Relaxed structures: P63/mmc MoTe2(0001) on P4/nmm LiOH(001)

6 cells of MoTe2(0001) on 5 of LiOH(001), with [11-20] along [100]; the film is strained by −1.2% and −4.9% in the plane and +2.6% along its normal. The learned potential PET-MAD placed the film on the substrate, for up to three pairs of terminations. DFT then relaxed up to 6 Å on each side of the interface, with the rest of the substrate held and the rest of the film rigid, and the same atoms of each slab alone.

The interface (50 H, 50 Li, 24 Mo, 50 O and 48 Te atoms), relaxed in r2SCAN+rVV10:
222
Lattice="3.5046 0 0 0 17.5229 0 0 0 61.44" pbc="T T F"
H 3.504 1.744 6.856
H 3.504 5.248 6.856
H 3.504 8.753 6.856
H 3.504 12.258 6.856
H 3.504 15.762 6.856
O 0.003 1.748 7.812
O 0.003 5.253 7.812
O 0.003 8.757 7.812
O 0.003 12.262 7.812
O 0.003 15.766 7.812
Li 1.754 1.75 8.651
Li 0.002 3.501 8.653
Li 1.754 5.254 8.651
Li 0.002 7.006 8.653
Li 1.754 8.759 8.651
Li 0.002 10.51 8.653
Li 1.754 12.263 8.651
Li 0.002 14.015 8.653
Li 1.754 15.768 8.651
Li 0.002 17.519 8.653
O 1.756 3.502 9.495
O 1.756 7.006 9.495
O 1.756 10.511 9.495
O 1.756 14.016 9.495
O 1.756 17.52 9.495
H 1.742 3.493 10.455
H 1.742 6.997 10.455
H 1.742 10.502 10.455
H 1.742 14.007 10.455
H 1.742 17.511 10.455
H 3.496 1.746 10.931
H 3.496 5.251 10.931
H 3.496 8.755 10.931
H 3.496 12.26 10.931
H 3.496 15.764 10.931
O 0 1.752 11.891
O 0 5.257 11.891
O 0 8.761 11.891
O 0 12.266 11.891
O 0 15.771 11.891
Li 0 0 12.733
Li 1.752 1.752 12.733
Li 0 3.505 12.733
Li 1.752 5.257 12.733
Li 0 7.009 12.733
Li 1.752 8.761 12.733
Li 0 10.514 12.733
Li 1.752 12.266 12.733
Li 0 14.018 12.733
Li 1.752 15.771 12.733
O 1.752 0 13.576
O 1.752 3.505 13.576
O 1.752 7.009 13.576
O 1.752 10.514 13.576
O 1.752 14.018 13.576
H 1.752 0 14.54
H 1.752 3.505 14.54
H 1.752 7.009 14.54
H 1.752 10.514 14.54
H 1.752 14.018 14.54
H 0 1.752 15.014
H 0 5.257 15.014
H 0 8.761 15.014
H 0 12.266 15.014
H 0 15.771 15.014
O 0 1.752 15.978
O 0 5.257 15.978
O 0 8.761 15.978
O 0 12.266 15.978
O 0 15.771 15.978
Li 0 0 16.82
Li 1.752 1.752 16.82
Li 0 3.505 16.82
Li 1.752 5.257 16.82
Li 0 7.009 16.82
Li 1.752 8.761 16.82
Li 0 10.514 16.82
Li 1.752 12.266 16.82
Li 0 14.018 16.82
Li 1.752 15.771 16.82
O 1.752 0 17.662
O 1.752 3.505 17.662
O 1.752 7.009 17.662
O 1.752 10.514 17.662
O 1.752 14.018 17.662
H 1.752 0 18.626
H 1.752 3.505 18.626
H 1.752 7.009 18.626
H 1.752 10.514 18.626
H 1.752 14.018 18.626
H 0 1.752 19.1
H 0 5.257 19.1
H 0 8.761 19.1
H 0 12.266 19.1
H 0 15.771 19.1
O 0 1.752 20.064
O 0 5.257 20.064
O 0 8.761 20.064
O 0 12.266 20.064
O 0 15.771 20.064
Li 0 0 20.906
Li 1.752 1.752 20.906
Li 0 3.505 20.906
Li 1.752 5.257 20.906
Li 0 7.009 20.906
Li 1.752 8.761 20.906
Li 0 10.514 20.906
Li 1.752 12.266 20.906
Li 0 14.018 20.906
Li 1.752 15.771 20.906
O 1.752 0 21.749
O 1.752 3.505 21.749
O 1.752 7.009 21.749
O 1.752 10.514 21.749
O 1.752 14.018 21.749
H 1.746 3.502 22.709
H 1.747 7.004 22.709
H 1.746 10.511 22.708
H 1.748 14.015 22.709
H 1.747 17.518 22.709
H 0.016 1.748 23.132
H 0.014 8.655 23.139
H 0.014 5.268 23.229
H 0.015 12.365 23.15
H 0.016 15.739 23.218
O 0.021 1.749 24.093
O 0.019 8.711 24.098
O 0.02 12.312 24.109
O 0.02 5.254 24.19
O 0.021 15.764 24.178
Li 1.773 1.747 24.91
Li 1.772 8.74 24.924
Li 0.018 10.51 24.861
Li 1.772 12.282 24.941
Li 0.02 0.011 24.965
Li 0.019 3.483 24.972
Li 1.772 5.246 25.042
Li 0.019 7.002 25.02
Li 0.02 14.023 25.024
Li 1.773 15.774 25.027
O 1.77 10.508 25.691
O 1.772 0.031 25.795
O 1.772 3.459 25.801
O 1.772 7.018 25.851
O 1.772 14.012 25.854
H 1.767 10.495 26.649
H 1.767 0.095 26.751
H 1.766 3.386 26.756
H 1.768 7.083 26.807
H 1.768 13.969 26.811
Te 0.028 1.692 29.178
Te 1.781 4.639 29.215
Te 0.028 7.553 29.245
Te 0.028 13.354 29.233
Te 1.78 16.274 29.201
Te 1.781 10.454 29.271
Mo 1.781 2.65 31.019
Mo 0.029 17.248 31.022
Mo 0.029 5.571 31.056
Mo 1.781 8.49 31.088
Mo 0.029 11.409 31.09
Mo 1.781 14.329 31.054
Te 0.029 1.694 32.851
Te 1.781 4.597 32.878
Te 0.029 7.52 32.913
Te 1.781 10.454 32.926
Te 0.029 13.393 32.9
Te 1.781 16.31 32.867
Te 1.778 2.641 36.421
Te 0.025 5.562 36.421
Te 1.778 8.482 36.421
Te 0.025 11.403 36.421
Te 1.778 14.323 36.421
Te 0.025 17.244 36.421
Mo 0.026 1.684 38.258
Mo 1.778 4.604 38.258
Mo 0.026 7.524 38.258
Mo 1.778 10.445 38.258
Mo 0.026 13.366 38.258
Mo 1.778 16.286 38.258
Te 1.777 2.642 40.097
Te 0.024 5.563 40.097
Te 1.777 8.483 40.097
Te 0.024 11.404 40.097
Te 1.777 14.324 40.097
Te 0.024 17.245 40.097
Te 0.022 1.681 43.727
Te 1.775 4.601 43.727
Te 0.022 7.521 43.727
Te 1.775 10.442 43.727
Te 0.022 13.362 43.727
Te 1.775 16.283 43.727
Mo 1.775 2.639 45.563
Mo 0.023 5.559 45.563
Mo 1.775 8.48 45.563
Mo 0.023 11.4 45.563
Mo 1.775 14.32 45.563
Mo 0.023 17.241 45.563
Te 0.025 1.681 47.4
Te 1.777 4.602 47.4
Te 0.025 7.523 47.4
Te 1.777 10.443 47.4
Te 0.025 13.363 47.4
Te 1.777 16.284 47.4
Te 1.783 2.62 50.938
Te 0.031 5.541 50.938
Te 1.783 8.461 50.938
Te 0.031 11.382 50.938
Te 1.783 14.302 50.938
Te 0.031 17.223 50.938
Mo 0.03 1.664 52.775
Mo 1.782 4.584 52.775
Mo 0.03 7.505 52.775
Mo 1.782 10.425 52.775
Mo 0.03 13.346 52.775
Mo 1.782 16.266 52.775
Te 1.783 2.623 54.606
Te 0.03 5.543 54.606
Te 1.783 8.463 54.606
Te 0.03 11.384 54.606
Te 1.783 14.304 54.606
Te 0.03 17.225 54.606

The strained slab of P63/mmc MoTe2(0001) alone (24 Mo and 48 Te atoms), relaxed in r2SCAN+rVV10:
72
Lattice="3.5046 0 0 0 17.5229 0 0 0 38.4" pbc="T T F"
Te 0.028 1.693 6.509
Te 1.78 4.614 6.509
Te 0.028 7.534 6.509
Te 1.78 10.455 6.509
Te 0.028 13.375 6.509
Te 1.78 16.296 6.509
Mo 1.778 2.651 8.339
Mo 0.025 5.571 8.339
Mo 1.778 8.492 8.339
Mo 0.025 11.412 8.339
Mo 1.778 14.333 8.339
Mo 0.025 17.253 8.339
Te 0.026 1.693 10.174
Te 1.778 4.614 10.174
Te 0.026 7.534 10.174
Te 1.778 10.454 10.174
Te 0.026 13.375 10.174
Te 1.778 16.296 10.174
Te 1.786 2.634 13.706
Te 0.034 5.554 13.706
Te 1.786 8.475 13.706
Te 0.034 11.395 13.706
Te 1.786 14.316 13.706
Te 0.034 17.236 13.706
Mo 0.034 1.676 15.543
Mo 1.786 4.597 15.543
Mo 0.034 7.517 15.543
Mo 1.786 10.438 15.543
Mo 0.034 13.358 15.543
Mo 1.786 16.279 15.543
Te 1.785 2.635 17.382
Te 0.033 5.555 17.382
Te 1.785 8.476 17.382
Te 0.033 11.396 17.382
Te 1.785 14.317 17.382
Te 0.033 17.237 17.382
Te 0.031 1.673 21.012
Te 1.783 4.593 21.012
Te 0.031 7.514 21.012
Te 1.783 10.434 21.012
Te 0.031 13.355 21.012
Te 1.783 16.275 21.012
Mo 1.783 2.631 22.849
Mo 0.031 5.552 22.849
Mo 1.783 8.472 22.849
Mo 0.031 11.393 22.849
Mo 1.783 14.313 22.849
Mo 0.031 17.233 22.849
Te 0.033 1.674 24.686
Te 1.785 4.595 24.686
Te 0.033 7.515 24.686
Te 1.785 10.435 24.686
Te 0.033 13.356 24.686
Te 1.785 16.276 24.686
Te 1.791 2.613 28.224
Te 0.039 5.533 28.224
Te 1.791 8.454 28.224
Te 0.039 11.374 28.224
Te 1.791 14.295 28.224
Te 0.039 17.215 28.224
Mo 0.038 1.656 30.06
Mo 1.79 4.577 30.06
Mo 0.038 7.497 30.06
Mo 1.79 10.418 30.06
Mo 0.038 13.338 30.06
Mo 1.79 16.259 30.06
Te 1.791 2.615 31.891
Te 0.039 5.535 31.891
Te 1.791 8.456 31.891
Te 0.039 11.377 31.891
Te 1.791 14.297 31.891
Te 0.039 17.217 31.891
